Relaxed surfaces of Sc12Ni6Si (Im-3)

Miller indices refer to the conventional cell with roughly a = 9.0 Å. A slab's termination, or an adsorbate's site, needn't be the most stable one. Unless it was free, the lattice is the bulk crystal's, which may come from another functional.

A (110) slab (24 Ni, 48 Sc and 4 Si atoms), relaxed in r2SCAN:
76
Lattice="7.7337 0 0 -2.5779 14.5828 0 0 0 27.529" pbc="T T F"
Si 0.176 0.132 7.887
Sc 5.012 9.024 8.217
Sc 2.401 1.684 8.287
Ni -0.706 10.368 8.449
Ni 4.407 3.198 8.457
Sc 7.135 2.821 8.681
Sc 5.193 5.708 8.744
Sc -0.14 13.073 8.703
Sc 1.936 10.252 8.754
Sc 5.423 0.317 9.198
Sc 4.668 12.31 9.213
Sc 2.148 4.908 9.264
Sc 0.178 7.652 9.298
Ni -0.669 4.913 9.957
Ni 1.786 12.269 9.974
Ni 5.861 8.138 10.419
Ni 4.376 10.163 10.359
Ni 3.387 0.799 10.476
Ni 1.966 2.886 10.523
Sc 3.196 7.722 10.504
Sc 0.627 0.454 10.563
Sc 4.648 3.233 10.77
Sc -0.604 10.564 10.757
Ni 0.871 6.047 11.23
Ni 3.314 13.314 11.274
Sc -0.024 3.368 11.939
Sc 5.772 6.121 11.909
Sc 2.49 10.646 11.909
Sc 0.531 13.407 11.934
Sc 5.74 0.786 12.551
Sc 2.685 5.139 12.58
Sc 0.573 8.073 12.587
Sc 5.196 12.442 12.555
Ni 3.245 7.76 12.912
Ni 0.697 0.497 12.979
Sc 2.679 1.879 13.002
Sc 5.199 9.161 12.951
Si 5.192 3.66 13.775
Si -0.036 10.923 13.754
Sc 2.477 12.704 14.527
Sc -0.043 5.422 14.578
Ni 1.911 6.822 14.617
Ni 4.458 14.086 14.55
Sc 4.583 6.509 14.942
Sc 2.47 9.444 14.95
Sc -0.04 2.14 14.974
Sc -0.584 13.797 14.978
Sc 4.625 1.176 15.595
Sc 2.666 3.937 15.62
Sc -0.617 8.461 15.62
Sc 5.18 11.215 15.59
Ni 1.842 1.269 16.255
Ni 4.285 8.535 16.299
Sc 5.76 4.019 16.772
Sc 0.508 11.35 16.76
Sc 1.96 6.86 17.025
Ni 3.19 11.696 17.006
Sc 4.528 14.129 16.966
Ni -0.705 6.444 17.11
Ni 1.769 13.784 17.053
Ni 0.78 4.42 17.17
Ni 3.37 2.314 17.555
Ni 5.825 9.669 17.572
Sc 4.977 6.931 18.231
Sc 0.487 2.273 18.317
Sc 3.008 9.675 18.265
Sc -0.267 14.266 18.331
Sc 5.296 1.509 18.826
Sc 3.22 4.331 18.775
Sc -0.037 8.875 18.785
Sc -1.979 11.762 18.848
Ni 5.862 4.214 19.08
Ni 0.748 11.384 19.072
Sc 2.755 12.898 19.242
Sc 0.143 5.559 19.312
Si 4.979 14.451 19.642

A (110) slab with H added as an adsorbate (1 H, 24 Ni, 48 Sc and 4 Si atoms), relaxed in r2SCAN with the first 39 atoms held:
77
Lattice="7.7337 0 0 -2.5779 14.5828 0 0 0 27.529" pbc="T T F"
Si 0.176 0.132 6.637
Sc 2.401 1.684 7.037
Sc 5.012 9.024 6.967
Ni 4.407 3.198 7.207
Ni -0.706 10.368 7.199
Sc 7.135 2.821 7.431
Sc 5.193 5.708 7.494
Sc 1.936 10.252 7.504
Sc -0.14 13.073 7.453
Sc 5.423 0.317 7.948
Sc 2.148 4.908 8.014
Sc 0.178 7.652 8.048
Sc 4.668 12.31 7.963
Ni -0.669 4.913 8.707
Ni 1.786 12.269 8.724
Ni 4.376 10.163 9.109
Ni 3.387 0.799 9.226
Ni 5.861 8.138 9.169
Sc 0.627 0.454 9.313
Ni 1.966 2.886 9.273
Sc 3.196 7.722 9.254
Sc 4.648 3.233 9.52
Sc -0.604 10.564 9.507
Ni 0.871 6.047 9.98
Ni 3.314 13.314 10.024
Sc -0.024 3.368 10.689
Sc 5.772 6.121 10.659
Sc 2.49 10.646 10.659
Sc 0.531 13.407 10.684
Sc 5.74 0.786 11.301
Sc 2.685 5.139 11.33
Sc 0.573 8.073 11.337
Sc 5.196 12.442 11.305
Ni 0.697 0.497 11.729
Ni 3.245 7.76 11.662
Sc 5.199 9.161 11.701
Sc 2.679 1.879 11.752
Si 5.192 3.66 12.525
Si -0.036 10.923 12.504
Sc -0.029 5.398 13.272
Sc 2.471 12.71 13.278
Ni 4.461 14.075 13.303
Ni 1.913 6.833 13.383
Sc -0.021 2.124 13.735
Sc 4.617 6.513 13.706
Sc 2.481 9.453 13.692
Sc -0.584 13.82 13.737
Sc 5.185 11.23 14.319
Sc 4.616 1.177 14.364
Sc 2.68 3.947 14.362
Sc -0.6 8.461 14.394
Ni 1.85 1.298 15.05
Ni 4.282 8.553 15.052
Sc 5.764 4.014 15.514
Sc 0.504 11.347 15.517
Ni -0.678 6.335 15.652
Sc 4.533 14.129 15.724
Sc 2.005 6.865 15.79
Ni 3.21 11.674 15.772
Ni 1.778 13.76 15.804
Ni 0.844 4.411 15.95
Ni 3.378 2.379 16.323
Ni 5.819 9.718 16.308
Sc 5.155 6.99 17.001
Sc 3.006 9.653 17.034
Sc 0.477 2.288 17.115
Sc -0.26 14.274 17.08
Sc 3.248 4.4 17.534
Sc 5.288 1.481 17.587
Sc -0.094 8.86 17.606
Sc -1.983 11.783 17.599
Ni 5.931 4.093 17.816
Ni 0.745 11.368 17.831
Sc 0.048 5.673 18.035
Sc 2.757 12.885 18.003
Si 4.98 14.446 18.402
H -1.101 7.314 18.568

A (110) slab with H added as an adsorbate (1 H, 24 Ni, 48 Sc and 4 Si atoms), relaxed in r2SCAN with the first 39 atoms held:
77
Lattice="7.7337 0 0 -2.5779 14.5828 0 0 0 27.529" pbc="T T F"
Si 0.176 0.132 6.637
Sc 2.401 1.684 7.037
Sc 5.012 9.024 6.967
Ni 4.407 3.198 7.207
Ni -0.706 10.368 7.199
Sc 7.135 2.821 7.431
Sc 5.193 5.708 7.494
Sc 1.936 10.252 7.504
Sc -0.14 13.073 7.453
Sc 5.423 0.317 7.948
Sc 2.148 4.908 8.014
Sc 0.178 7.652 8.048
Sc 4.668 12.31 7.963
Ni -0.669 4.913 8.707
Ni 1.786 12.269 8.724
Ni 4.376 10.163 9.109
Ni 3.387 0.799 9.226
Ni 5.861 8.138 9.169
Sc 0.627 0.454 9.313
Ni 1.966 2.886 9.273
Sc 3.196 7.722 9.254
Sc 4.648 3.233 9.52
Sc -0.604 10.564 9.507
Ni 0.871 6.047 9.98
Ni 3.314 13.314 10.024
Sc -0.024 3.368 10.689
Sc 5.772 6.121 10.659
Sc 2.49 10.646 10.659
Sc 0.531 13.407 10.684
Sc 5.74 0.786 11.301
Sc 2.685 5.139 11.33
Sc 0.573 8.073 11.337
Sc 5.196 12.442 11.305
Ni 0.697 0.497 11.729
Ni 3.245 7.76 11.662
Sc 5.199 9.161 11.701
Sc 2.679 1.879 11.752
Si 5.192 3.66 12.525
Si -0.036 10.923 12.504
Sc -0.04 5.419 13.332
Sc 2.474 12.696 13.263
Ni 4.439 14.096 13.299
Ni 1.913 6.824 13.362
Sc -0.037 2.134 13.727
Sc 4.586 6.51 13.686
Sc 2.478 9.445 13.71
Sc -0.599 13.799 13.719
Sc 4.632 1.166 14.337
Sc 2.667 3.927 14.369
Sc -0.61 8.458 14.371
Sc 5.171 11.198 14.355
Ni 1.84 1.253 15.022
Ni 4.301 8.524 15.051
Sc 5.762 4.016 15.521
Sc 0.485 11.371 15.498
Ni 3.144 11.709 15.735
Sc 4.545 14.111 15.713
Sc 1.974 6.842 15.766
Ni 1.782 13.803 15.817
Ni 0.775 4.409 15.916
Ni -0.694 6.456 15.88
Ni 3.386 2.294 16.298
Ni 5.847 9.647 16.341
Sc 4.978 6.929 16.998
Sc 3.014 9.678 16.999
Sc 0.497 2.258 17.068
Sc -0.265 14.226 17.081
Sc 3.225 4.311 17.519
Sc 0.003 8.831 17.522
Sc 5.303 1.499 17.574
Sc -1.965 11.744 17.597
Ni 5.871 4.198 17.829
Ni 0.763 11.345 17.875
Sc 2.753 12.899 18.001
Sc 0.151 5.538 18.065
Si 4.979 14.427 18.393
H 1.491 10.06 18.51

A (110) slab with H added as an adsorbate (1 H, 24 Ni, 48 Sc and 4 Si atoms), relaxed in r2SCAN with the first 39 atoms held:
77
Lattice="7.7337 0 0 -2.5779 14.5828 0 0 0 27.529" pbc="T T F"
Si 0.176 0.132 6.637
Sc 2.401 1.684 7.037
Sc 5.012 9.024 6.967
Ni 4.407 3.198 7.207
Ni -0.706 10.368 7.199
Sc 7.135 2.821 7.431
Sc 5.193 5.708 7.494
Sc 1.936 10.252 7.504
Sc -0.14 13.073 7.453
Sc 5.423 0.317 7.948
Sc 2.148 4.908 8.014
Sc 0.178 7.652 8.048
Sc 4.668 12.31 7.963
Ni -0.669 4.913 8.707
Ni 1.786 12.269 8.724
Ni 4.376 10.163 9.109
Ni 3.387 0.799 9.226
Ni 5.861 8.138 9.169
Sc 0.627 0.454 9.313
Ni 1.966 2.886 9.273
Sc 3.196 7.722 9.254
Sc 4.648 3.233 9.52
Sc -0.604 10.564 9.507
Ni 0.871 6.047 9.98
Ni 3.314 13.314 10.024
Sc -0.024 3.368 10.689
Sc 5.772 6.121 10.659
Sc 2.49 10.646 10.659
Sc 0.531 13.407 10.684
Sc 5.74 0.786 11.301
Sc 2.685 5.139 11.33
Sc 0.573 8.073 11.337
Sc 5.196 12.442 11.305
Ni 0.697 0.497 11.729
Ni 3.245 7.76 11.662
Sc 5.199 9.161 11.701
Sc 2.679 1.879 11.752
Si 5.192 3.66 12.525
Si -0.036 10.923 12.504
Sc -0.044 5.428 13.335
Sc 2.487 12.711 13.281
Ni 4.477 14.081 13.296
Ni 1.902 6.837 13.365
Sc -0.075 2.162 13.704
Sc 4.58 6.507 13.7
Sc 2.488 9.443 13.703
Sc -0.574 13.768 13.714
Sc 4.578 1.199 14.345
Sc 5.192 11.225 14.336
Sc 2.663 3.88 14.375
Sc -0.603 8.479 14.358
Ni 1.91 1.315 14.8
Ni 4.291 8.524 15.07
Sc 5.773 4.031 15.547
Sc 0.525 11.356 15.51
Sc 4.528 14.158 15.701
Sc 1.967 6.86 15.773
Ni 3.217 11.694 15.756
Ni 1.783 13.783 15.789
Ni 0.76 4.458 15.888
Ni -0.725 6.492 15.868
Ni 5.84 9.675 16.307
Ni 3.325 2.228 16.481
Sc 0.57 2.287 17.017
Sc 4.964 6.929 17.011
Sc 3.009 9.679 17.019
Sc -0.246 14.316 17.054
Sc 3.218 4.334 17.543
Sc -0.036 8.883 17.532
Sc 5.365 1.524 17.613
Sc -1.964 11.788 17.564
Ni 0.759 11.393 17.82
H 2.668 1.889 17.898
Ni 5.831 4.251 17.854
Sc 0.149 5.554 18.047
Sc 2.766 12.91 17.975
Si 4.991 14.473 18.372

A (110) slab with Cl added as an adsorbate (1 Cl, 24 Ni, 48 Sc and 4 Si atoms), relaxed in r2SCAN with the first 39 atoms held:
77
Lattice="7.7337 0 0 -2.5779 14.5828 0 0 0 27.529" pbc="T T F"
Si 0.176 0.132 6.637
Sc 2.401 1.684 7.037
Sc 5.012 9.024 6.967
Ni 4.407 3.198 7.207
Ni -0.706 10.368 7.199
Sc 7.135 2.821 7.431
Sc 5.193 5.708 7.494
Sc 1.936 10.252 7.504
Sc -0.14 13.073 7.453
Sc 5.423 0.317 7.948
Sc 2.148 4.908 8.014
Sc 0.178 7.652 8.048
Sc 4.668 12.31 7.963
Ni -0.669 4.913 8.707
Ni 1.786 12.269 8.724
Ni 4.376 10.163 9.109
Ni 3.387 0.799 9.226
Ni 5.861 8.138 9.169
Sc 0.627 0.454 9.313
Ni 1.966 2.886 9.273
Sc 3.196 7.722 9.254
Sc 4.648 3.233 9.52
Sc -0.604 10.564 9.507
Ni 0.871 6.047 9.98
Ni 3.314 13.314 10.024
Sc -0.024 3.368 10.689
Sc 5.772 6.121 10.659
Sc 2.49 10.646 10.659
Sc 0.531 13.407 10.684
Sc 5.74 0.786 11.301
Sc 2.685 5.139 11.33
Sc 0.573 8.073 11.337
Sc 5.196 12.442 11.305
Ni 0.697 0.497 11.729
Ni 3.245 7.76 11.662
Sc 5.199 9.161 11.701
Sc 2.679 1.879 11.752
Si 5.192 3.66 12.525
Si -0.036 10.923 12.504
Sc -0.041 5.417 13.304
Sc 2.474 12.705 13.276
Ni 4.457 14.079 13.297
Ni 1.912 6.826 13.382
Sc -0.037 2.135 13.72
Sc 4.595 6.52 13.716
Sc 2.492 9.438 13.7
Sc -0.587 13.81 13.728
Sc 4.611 1.168 14.348
Sc 5.183 11.233 14.317
Sc 2.652 3.943 14.361
Sc -0.597 8.452 14.408
Ni 1.838 1.29 15.021
Ni 4.279 8.52 15.098
Sc 5.741 4.01 15.479
Sc 0.504 11.351 15.499
Sc 4.527 14.137 15.711
Ni -0.732 6.374 15.773
Sc 1.963 6.855 15.802
Ni 3.209 11.691 15.772
Ni 1.778 13.769 15.813
Ni 0.79 4.418 15.936
Ni 3.375 2.346 16.303
Ni 5.817 9.708 16.286
Sc 2.98 9.666 17.014
Sc 0.474 2.284 17.086
Sc 5.049 6.95 17.057
Sc -0.261 14.278 17.076
Sc 3.22 4.354 17.52
Sc 5.285 1.486 17.577
Sc -0.1 8.92 17.636
Sc -1.992 11.791 17.56
Ni 5.914 4.121 17.763
Ni 0.737 11.417 17.807
Sc 2.76 12.897 18.003
Sc 0.077 5.618 18.099
Si 4.982 14.452 18.392
Cl -1.152 7.441 19.435

A (110) slab with Cl added as an adsorbate (1 Cl, 24 Ni, 48 Sc and 4 Si atoms), relaxed in r2SCAN with the first 39 atoms held:
77
Lattice="7.7337 0 0 -2.5779 14.5828 0 0 0 27.529" pbc="T T F"
Si 0.176 0.132 6.637
Sc 2.401 1.684 7.037
Sc 5.012 9.024 6.967
Ni 4.407 3.198 7.207
Ni -0.706 10.368 7.199
Sc 7.135 2.821 7.431
Sc 5.193 5.708 7.494
Sc 1.936 10.252 7.504
Sc -0.14 13.073 7.453
Sc 5.423 0.317 7.948
Sc 2.148 4.908 8.014
Sc 0.178 7.652 8.048
Sc 4.668 12.31 7.963
Ni -0.669 4.913 8.707
Ni 1.786 12.269 8.724
Ni 4.376 10.163 9.109
Ni 3.387 0.799 9.226
Ni 5.861 8.138 9.169
Sc 0.627 0.454 9.313
Ni 1.966 2.886 9.273
Sc 3.196 7.722 9.254
Sc 4.648 3.233 9.52
Sc -0.604 10.564 9.507
Ni 0.871 6.047 9.98
Ni 3.314 13.314 10.024
Sc -0.024 3.368 10.689
Sc 5.772 6.121 10.659
Sc 2.49 10.646 10.659
Sc 0.531 13.407 10.684
Sc 5.74 0.786 11.301
Sc 2.685 5.139 11.33
Sc 0.573 8.073 11.337
Sc 5.196 12.442 11.305
Ni 0.697 0.497 11.729
Ni 3.245 7.76 11.662
Sc 5.199 9.161 11.701
Sc 2.679 1.879 11.752
Si 5.192 3.66 12.525
Si -0.036 10.923 12.504
Sc -0.043 5.407 13.326
Ni 1.909 6.822 13.34
Sc 2.475 12.704 13.277
Ni 4.458 14.089 13.304
Sc -0.033 2.136 13.74
Sc 4.593 6.508 13.689
Sc 2.464 9.451 13.698
Sc -0.583 13.805 13.738
Sc 5.189 11.205 14.336
Sc 4.626 1.175 14.351
Sc 2.683 3.946 14.361
Sc -0.629 8.454 14.379
Ni 1.82 1.271 15.047
Ni 4.282 8.544 15.016
Sc 5.762 4.014 15.545
Sc 0.507 11.346 15.53
Sc 1.971 6.845 15.708
Ni 3.183 11.684 15.74
Sc 4.53 14.113 15.724
Ni -0.652 6.404 15.831
Ni 1.768 13.782 15.81
Ni 0.819 4.368 15.933
Ni 3.368 2.336 16.293
Ni 5.805 9.67 16.346
Sc 5.034 6.944 16.953
Sc 3.032 9.682 17.017
Sc 0.468 2.252 17.122
Sc -0.273 14.252 17.085
Sc 3.207 4.328 17.527
Sc 5.273 1.473 17.581
Sc -0.097 8.875 17.556
Sc -1.973 11.757 17.628
Ni 0.758 11.342 17.843
Ni 5.841 4.118 17.856
Sc 2.746 12.87 17.992
Sc 0.068 5.5 18.058
Cl 2.603 7.055 18.347
Si 4.972 14.418 18.409

A (111) slab (24 Ni, 48 Sc and 4 Si atoms), relaxed in r2SCAN:
76
Lattice="12.629 0 0 6.3145 10.9371 0 0 0 24.006" pbc="T T F"
Ni 7.316 0.837 7.697
Ni 3.381 4.183 7.697
Ni 8.246 5.918 7.697
Sc 9.716 0.389 7.766
Sc 1.793 2.329 7.766
Sc 7.434 8.22 7.766
Sc 13.462 5.556 7.967
Sc 10.709 7.438 7.967
Sc 13.716 8.881 7.967
Sc 5.061 2.191 8.178
Sc 8.201 3.287 8.178
Sc 5.682 5.459 8.178
Si 0 0 8.391
Ni 10.12 4.974 8.756
Ni 15.891 6.277 8.756
Ni 11.877 10.623 8.756
Sc 11.465 2.848 8.873
Sc 17.059 8.505 8.873
Sc 9.363 10.521 8.873
Ni 13.542 4.068 9.815
Ni 9.381 8.112 9.815
Ni 14.964 9.693 9.815
Sc 7.473 0.874 10.208
Sc 3.335 4.028 10.208
Sc 8.136 6.035 10.208
Sc 10.761 0.269 10.683
Sc 1.167 1.483 10.683
Sc 11.465 5.764 10.674
Sc 14.534 7.047 10.674
Sc 11.888 9.063 10.674
Sc 7.016 9.185 10.683
Si 6.315 3.646 10.786
Sc 4.473 1.191 11.359
Ni 11.825 3.232 11.391
Sc 9.361 3.278 11.359
Sc 5.109 6.468 11.359
Ni 16.547 8.625 11.391
Ni 9.515 10.017 11.391
Ni 9.428 0.92 12.615
Ni 2.397 2.312 12.615
Sc 13.834 4.469 12.647
Ni 7.118 7.705 12.615
Sc 9.582 7.659 12.647
Sc 14.471 9.746 12.647
Si 12.629 7.291 13.22
Sc 11.928 1.752 13.323
Sc 7.055 1.874 13.332
Sc 4.41 3.89 13.332
Sc 7.479 5.173 13.332
Sc 17.777 9.454 13.323
Sc 8.182 10.668 13.323
Sc 10.808 4.902 13.798
Sc 15.609 6.909 13.798
Sc 11.471 10.063 13.798
Ni 3.98 1.244 14.191
Ni 9.562 2.825 14.191
Ni 5.402 6.869 14.191
Sc 9.58 0.416 15.133
Sc 1.885 2.432 15.133
Sc 7.478 8.089 15.133
Ni 7.067 0.314 15.25
Ni 3.053 4.66 15.25
Ni 8.824 5.963 15.25
Si 0 0 15.615
Sc 13.262 5.478 15.828
Sc 10.743 7.65 15.828
Sc 13.883 8.746 15.828
Sc 5.228 2.056 16.039
Sc 8.234 3.499 16.039
Sc 5.481 5.381 16.039
Sc 11.509 2.717 16.24
Sc 17.15 8.609 16.24
Sc 9.228 10.548 16.24
Ni 10.697 5.019 16.309
Ni 15.562 6.754 16.309
Ni 11.627 10.1 16.309

A (111) slab with H added as an adsorbate (1 H, 24 Ni, 48 Sc and 4 Si atoms), relaxed in r2SCAN with the first 38 atoms held:
77
Lattice="12.629 0 0 6.3145 10.9371 0 0 0 24.006" pbc="T T F"
Ni 7.316 0.837 6.447
Ni 3.381 4.183 6.447
Ni 8.246 5.918 6.447
Sc 9.716 0.389 6.516
Sc 1.793 2.329 6.516
Sc 7.434 8.22 6.516
Sc 13.462 5.556 6.717
Sc 10.709 7.438 6.717
Sc 13.716 8.881 6.717
Sc 5.061 2.191 6.928
Sc 8.201 3.287 6.928
Sc 5.682 5.459 6.928
Si 0 0 7.141
Ni 10.12 4.974 7.506
Ni 15.891 6.277 7.506
Ni 11.877 10.623 7.506
Sc 11.465 2.848 7.623
Sc 17.059 8.505 7.623
Sc 9.363 10.521 7.623
Ni 13.542 4.068 8.565
Ni 9.381 8.112 8.565
Ni 14.964 9.693 8.565
Sc 7.473 0.874 8.958
Sc 3.335 4.028 8.958
Sc 8.136 6.035 8.958
Sc 10.761 0.269 9.433
Sc 1.167 1.483 9.433
Sc 11.465 5.764 9.424
Sc 14.534 7.047 9.424
Sc 11.888 9.063 9.424
Sc 7.016 9.185 9.433
Si 6.315 3.646 9.536
Sc 4.473 1.191 10.109
Ni 11.825 3.232 10.141
Sc 9.361 3.278 10.109
Sc 5.109 6.468 10.109
Ni 16.547 8.625 10.141
Ni 9.515 10.017 10.141
Ni 9.427 0.934 11.371
Ni 2.41 2.306 11.371
Sc 13.844 4.462 11.396
Ni 7.106 7.697 11.371
Sc 9.572 7.654 11.396
Sc 14.472 9.758 11.396
Si 12.629 7.291 11.979
Sc 11.926 1.752 12.073
Sc 7.055 1.886 12.078
Sc 4.42 3.885 12.078
Sc 7.469 5.167 12.078
Sc 17.778 9.452 12.073
Sc 8.183 10.67 12.073
Sc 10.812 4.895 12.534
Sc 15.613 6.916 12.534
Sc 11.462 10.064 12.534
Ni 3.986 1.235 12.973
Ni 9.566 2.835 12.973
Ni 5.391 6.867 12.973
Sc 9.569 0.426 13.887
Sc 1.899 2.437 13.887
Sc 7.476 8.074 13.887
Ni 7.055 0.316 13.972
Ni 3.06 4.669 13.972
Ni 8.828 5.952 13.972
Si 0 0 14.369
Sc 13.269 5.477 14.566
Sc 10.738 7.644 14.566
Sc 13.88 8.753 14.566
Sc 5.275 2.097 14.815
Sc 8.175 3.52 14.815
Sc 5.493 5.32 14.815
Sc 11.504 2.715 14.986
Ni 10.686 5.004 15.029
Ni 15.581 6.752 15.029
Sc 17.155 8.606 14.986
Ni 11.62 10.117 15.029
Sc 9.228 10.554 14.986
H 6.315 3.646 15.802

A (111) slab with H added as an adsorbate (1 H, 24 Ni, 48 Sc and 4 Si atoms), relaxed in r2SCAN with the first 38 atoms held:
77
Lattice="12.629 0 0 6.3145 10.9371 0 0 0 24.006" pbc="T T F"
Ni 7.316 0.837 6.447
Ni 3.381 4.183 6.447
Ni 8.246 5.918 6.447
Sc 9.716 0.389 6.516
Sc 1.793 2.329 6.516
Sc 7.434 8.22 6.516
Sc 13.462 5.556 6.717
Sc 10.709 7.438 6.717
Sc 13.716 8.881 6.717
Sc 5.061 2.191 6.928
Sc 8.201 3.287 6.928
Sc 5.682 5.459 6.928
Si 0 0 7.141
Ni 10.12 4.974 7.506
Ni 15.891 6.277 7.506
Ni 11.877 10.623 7.506
Sc 11.465 2.848 7.623
Sc 17.059 8.505 7.623
Sc 9.363 10.521 7.623
Ni 13.542 4.068 8.565
Ni 9.381 8.112 8.565
Ni 14.964 9.693 8.565
Sc 7.473 0.874 8.958
Sc 3.335 4.028 8.958
Sc 8.136 6.035 8.958
Sc 10.761 0.269 9.433
Sc 1.167 1.483 9.433
Sc 11.465 5.764 9.424
Sc 14.534 7.047 9.424
Sc 11.888 9.063 9.424
Sc 7.016 9.185 9.433
Si 6.315 3.646 9.536
Sc 4.473 1.191 10.109
Ni 11.825 3.232 10.141
Sc 9.361 3.278 10.109
Sc 5.109 6.468 10.109
Ni 16.547 8.625 10.141
Ni 9.515 10.017 10.141
Ni 9.422 0.919 11.365
Ni 2.4 2.317 11.365
Sc 13.834 4.467 11.401
Ni 7.122 7.7 11.365
Sc 9.581 7.66 11.401
Sc 14.473 9.747 11.401
Si 12.629 7.291 12.003
Sc 11.92 1.744 12.069
Sc 7.044 1.873 12.08
Sc 4.415 3.9 12.08
Sc 7.484 5.164 12.08
Sc 17.788 9.451 12.069
Sc 8.179 10.679 12.069
Sc 10.805 4.892 12.538
Sc 15.619 6.911 12.538
Sc 11.463 10.071 12.538
Ni 3.976 1.255 12.949
Ni 9.555 2.816 12.949
Ni 5.413 6.867 12.949
Sc 9.579 0.398 13.881
Sc 1.87 2.442 13.881
Sc 7.494 8.097 13.881
Ni 7.069 0.366 14.014
Ni 3.097 4.632 14.014
Ni 8.778 5.939 14.014
Si 0 0 14.355
Sc 13.24 5.531 14.59
Sc 10.799 7.643 14.59
Sc 13.848 8.7 14.59
Sc 5.179 2.109 14.791
Sc 8.213 3.43 14.791
Sc 5.552 5.397 14.791
Sc 11.509 2.711 14.994
Ni 10.607 4.941 15.019
Ni 15.675 6.716 15.019
Sc 17.156 8.611 14.994
Ni 11.605 10.217 15.019
Sc 9.222 10.552 14.994
H 12.629 7.291 15.352

A (111) slab with Cl added as an adsorbate (1 Cl, 24 Ni, 48 Sc and 4 Si atoms), relaxed in r2SCAN with the first 38 atoms held:
77
Lattice="12.629 0 0 6.3145 10.9371 0 0 0 24.006" pbc="T T F"
Ni 7.316 0.837 6.447
Ni 3.381 4.183 6.447
Ni 8.246 5.918 6.447
Sc 9.716 0.389 6.516
Sc 1.793 2.329 6.516
Sc 7.434 8.22 6.516
Sc 13.462 5.556 6.717
Sc 10.709 7.438 6.717
Sc 13.716 8.881 6.717
Sc 5.061 2.191 6.928
Sc 8.201 3.287 6.928
Sc 5.682 5.459 6.928
Si 0 0 7.141
Ni 10.12 4.974 7.506
Ni 15.891 6.277 7.506
Ni 11.877 10.623 7.506
Sc 11.465 2.848 7.623
Sc 17.059 8.505 7.623
Sc 9.363 10.521 7.623
Ni 13.542 4.068 8.565
Ni 9.381 8.112 8.565
Ni 14.964 9.693 8.565
Sc 7.473 0.874 8.958
Sc 3.335 4.028 8.958
Sc 8.136 6.035 8.958
Sc 10.761 0.269 9.433
Sc 1.167 1.483 9.433
Sc 11.465 5.764 9.424
Sc 14.534 7.047 9.424
Sc 11.888 9.063 9.424
Sc 7.016 9.185 9.433
Si 6.315 3.646 9.536
Sc 4.473 1.191 10.109
Ni 11.825 3.232 10.141
Sc 9.361 3.278 10.109
Sc 5.109 6.468 10.109
Ni 16.547 8.625 10.141
Ni 9.515 10.017 10.141
Ni 9.428 0.937 11.372
Ni 2.412 2.304 11.372
Sc 13.853 4.463 11.399
Sc 9.567 7.646 11.399
Ni 7.103 7.696 11.372
Sc 14.467 9.766 11.399
Si 12.629 7.291 11.962
Sc 11.932 1.75 12.069
Sc 7.064 1.896 12.098
Sc 4.425 3.871 12.098
Sc 7.455 5.17 12.098
Sc 17.776 9.458 12.069
Sc 8.179 10.666 12.069
Sc 10.83 4.896 12.521
Sc 15.603 6.931 12.521
Sc 11.455 10.047 12.521
Ni 3.983 1.217 12.973
Ni 9.583 2.84 12.973
Ni 5.378 6.879 12.973
Ni 7.059 0.256 13.919
Sc 9.57 0.447 13.889
Sc 1.916 2.426 13.889
Ni 3.006 4.696 13.919
Ni 8.878 5.985 13.919
Sc 7.457 8.065 13.889
Si 0 0 14.367
Sc 13.279 5.481 14.57
Sc 10.736 7.634 14.57
Sc 13.872 8.759 14.57
Sc 5.296 1.99 14.846
Sc 8.258 3.591 14.846
Sc 5.39 5.356 14.846
Sc 11.524 2.71 14.984
Ni 10.707 5 15.027
Ni 15.575 6.772 15.027
Sc 17.149 8.625 14.984
Ni 11.606 10.102 15.027
Sc 9.214 10.539 14.984
Cl 6.315 3.646 16.598

A (321) slab (24 Ni, 48 Sc and 4 Si atoms), relaxed in r2SCAN:
76
Lattice="7.7337 0 0 -2.5779 19.2912 0 0 0 23.6375" pbc="T T F"
Sc 2.659 18.079 7.54
Sc 2.603 0.884 7.681
Sc 3.103 4.198 8.004
Ni 5.633 4.322 8.048
Sc 1.941 7.434 8.078
Sc -0.82 9.461 8.076
Ni -0.499 6.885 8.151
Ni 3.463 15.651 8.176
Sc 2.432 10.69 8.295
Sc 5.362 13.995 8.338
Sc -2.043 17.614 8.304
Sc 0.698 15.365 8.421
Ni 4.482 2.213 8.521
Ni 4.117 8.925 8.484
Sc 7.132 1.487 8.569
Si -0.017 12.355 8.569
Ni 0.683 17.802 8.819
Sc 4.957 6.578 9.126
Sc 0.125 4.697 9.16
Ni 1.72 0.084 9.835
Sc 5.233 11.343 9.927
Sc 2.442 13.308 9.919
Ni -1.83 15.968 9.967
Ni 5.815 8.838 10.245
Sc 4.535 0.362 10.288
Sc 3.145 16.549 10.292
Sc 2.053 2.457 10.504
Sc 5.106 3.658 10.548
Si 2.58 5.494 10.708
Ni 7.087 2.253 10.832
Sc 0.006 7.47 10.764
Sc 3.135 8.616 10.845
Sc 0.515 10.688 10.813
Ni 4.482 14.233 10.805
Ni 3.119 11.028 11.046
Sc -0.577 13.81 10.998
Sc 0.053 17.031 11.225
Sc 5.006 18.965 11.321
Sc 0.15 4.46 12.317
Sc 5.103 6.394 12.413
Sc 5.733 9.615 12.64
Ni 2.037 12.397 12.591
Ni 0.647 1.881 12.806
Ni 0.674 9.192 12.833
Sc 4.641 12.737 12.825
Sc 2.021 14.809 12.793
Sc 5.15 15.955 12.874
Si 2.576 17.931 12.929
Sc 2.627 0.476 13.089
Sc 5.681 1.677 13.134
Sc 3.199 3.772 13.349
Sc 2.011 6.876 13.346
Ni -0.66 14.587 13.392
Ni -0.748 7.457 13.671
Sc 2.714 10.117 13.718
Sc -0.077 12.082 13.71
Ni 6.014 4.05 13.802
Sc 0.198 16.847 14.511
Sc 5.031 18.728 14.478
Ni 4.473 5.623 14.819
Ni 3.251 1.921 15.116
Sc 0.602 2.647 15.069
Si 5.172 11.07 15.069
Sc 4.458 8.06 15.216
Ni 1.039 14.5 15.154
Sc -0.535 5.811 15.334
Sc -0.206 9.43 15.299
Sc 2.724 12.735 15.342
Ni 1.692 7.774 15.461
Ni -2.079 16.54 15.487
Sc -1.758 13.964 15.561
Sc 3.214 15.991 15.56
Ni -0.478 19.103 15.59
Sc 2.052 19.227 15.634
Sc 5.131 3.25 15.956
Sc 2.497 5.346 16.097
